Relaxed structures from a DFT study of the reaction SiH3CH3(g) + H* → SiH2CH3* + H2(g) (exchange with a surface group; the two bonds swap partners) at a surface Ge atom next to Si on H-covered Si(001)-2×1

They can include metastable forms, forms that only their symmetry keeps from distorting, and reference structures, such as a clean host or a free molecule. Many lattices were held, and may come from another functional. Learned potentials proposed many of the starting structures, and made any amorphous part.

A slab (1 C, 1 Ge, 52 H and 112 Si atoms), relaxed in r2SCAN+rVV10 with the first 64 atoms held:
166
Lattice="15.3748 0 0 0 15.3748 0 0 0 30" pbc="T T F"
H 1.922 0.789 6
H 5.766 0.789 6
H 9.609 0.789 6
H 13.453 0.789 6
H 1.922 3.055 6
H 5.766 3.055 6
H 9.609 3.055 6
H 13.453 3.055 6
H 1.922 4.633 6
H 5.766 4.633 6
H 9.609 4.633 6
H 13.453 4.633 6
H 1.922 6.899 6
H 5.766 6.899 6
H 9.609 6.899 6
H 13.453 6.899 6
H 1.922 8.476 6
H 5.766 8.476 6
H 9.609 8.476 6
H 13.453 8.476 6
H 1.922 10.742 6
H 5.766 10.742 6
H 9.609 10.742 6
H 13.453 10.742 6
H 1.922 12.32 6
H 5.766 12.32 6
H 9.609 12.32 6
H 13.453 12.32 6
H 1.922 14.586 6
H 5.766 14.586 6
H 9.609 14.586 6
H 13.453 14.586 6
Si 1.922 1.922 6.968
Si 5.766 1.922 6.968
Si 9.609 1.922 6.968
Si 13.453 1.922 6.968
Si 1.922 5.766 6.968
Si 5.766 5.766 6.968
Si 9.609 5.766 6.968
Si 13.453 5.766 6.968
Si 1.922 9.609 6.968
Si 5.766 9.609 6.968
Si 9.609 9.609 6.968
Si 13.453 9.609 6.968
Si 1.922 13.453 6.968
Si 5.766 13.453 6.968
Si 9.609 13.453 6.968
Si 13.453 13.453 6.968
Si 0 1.922 8.327
Si 3.844 1.922 8.327
Si 7.687 1.922 8.327
Si 11.531 1.922 8.327
Si 0 5.766 8.327
Si 3.844 5.766 8.327
Si 7.687 5.766 8.327
Si 11.531 5.766 8.327
Si 0 9.609 8.327
Si 3.844 9.609 8.327
Si 7.687 9.609 8.327
Si 11.531 9.609 8.327
Si 0 13.453 8.327
Si 3.844 13.453 8.327
Si 7.687 13.453 8.327
Si 11.531 13.453 8.327
Si 3.875 0 9.681
Si 7.654 0 9.682
Si 11.565 0 9.681
Si 15.342 0 9.682
Si 3.876 3.843 9.682
Si 7.655 3.844 9.682
Si 11.564 3.843 9.681
Si 15.342 3.843 9.682
Si 3.877 7.687 9.683
Si 7.654 7.687 9.683
Si 11.562 7.687 9.683
Si 15.341 7.687 9.683
Si 3.877 11.531 9.681
Si 7.656 11.531 9.682
Si 11.566 11.532 9.68
Si 15.343 11.531 9.682
Si 1.921 -0.002 10.954
Si 9.61 0.001 10.952
Si 1.922 3.843 10.953
Si 9.61 3.844 10.954
Si 1.921 7.686 10.954
Si 9.607 7.687 10.956
Si 1.923 11.529 10.954
Si 9.613 11.532 10.951
Si 5.764 0 11.12
Si 13.453 -0.001 11.123
Si 5.765 3.843 11.121
Si 13.453 3.842 11.12
Si 5.766 7.686 11.123
Si 13.451 7.687 11.123
Si 5.766 11.53 11.121
Si 13.454 11.532 11.12
Si 1.921 1.921 12.267
Si 9.608 1.922 12.266
Si 1.92 5.764 12.268
Si 9.604 5.764 12.27
Si 1.923 9.608 12.269
Si 9.612 9.612 12.265
Si 1.921 13.451 12.268
Si 9.611 13.454 12.264
Si 5.763 1.921 12.521
Si 13.452 1.921 12.523
Si 5.764 5.764 12.524
Si 13.45 5.763 12.521
Si 5.765 9.609 12.523
Si 13.452 9.612 12.521
Si 5.763 13.453 12.519
Si 13.452 13.452 12.523
Si 7.801 9.621 13.749
Si 0.109 1.92 13.76
Si 3.732 1.921 13.76
Si 7.795 1.918 13.757
Si 11.419 1.922 13.76
Si 0.106 5.763 13.759
Si 3.732 5.764 13.761
Si 7.794 5.753 13.76
Si 11.419 5.761 13.76
Si 0.108 9.609 13.759
Si 3.735 9.606 13.764
Si 11.421 9.612 13.761
Si 0.109 13.451 13.761
Si 3.733 13.451 13.76
Si 7.795 13.46 13.752
Si 11.42 13.452 13.761
Si 8.404 0 14.974
Si 10.812 0 14.977
Si 0.717 3.842 14.977
Si 3.125 3.842 14.979
Si 8.399 3.835 14.977
Si 10.807 3.841 14.979
Si 0.714 7.685 14.975
Si 3.121 7.685 14.98
Ge 8.387 7.689 15.046
Si 10.837 7.686 14.978
Si 0.719 11.529 14.978
Si 3.126 11.529 14.979
Si 8.398 11.54 14.967
Si 10.806 11.532 14.98
Si 0.717 15.373 14.977
Si 3.125 15.373 14.977
H 0.184 -0.001 16.372
H 11.344 0.001 16.372
H 0.183 3.842 16.371
H 3.659 3.842 16.372
H 7.866 3.826 16.371
H 11.342 3.84 16.373
H 0.179 7.685 16.369
H 3.644 7.681 16.378
H 11.397 7.686 16.363
H 0.184 11.529 16.372
H 3.66 11.532 16.374
H 7.852 11.547 16.358
H 11.335 11.531 16.377
H 3.659 15.373 16.371
H 7.868 15.371 16.368
H 6.171 8.413 17.178
Si 7.526 7.803 17.26
H 7.377 6.424 17.798
H 8.793 9.823 17.951
C 8.646 8.821 18.359
H 9.626 8.347 18.458
H 8.212 8.92 19.358
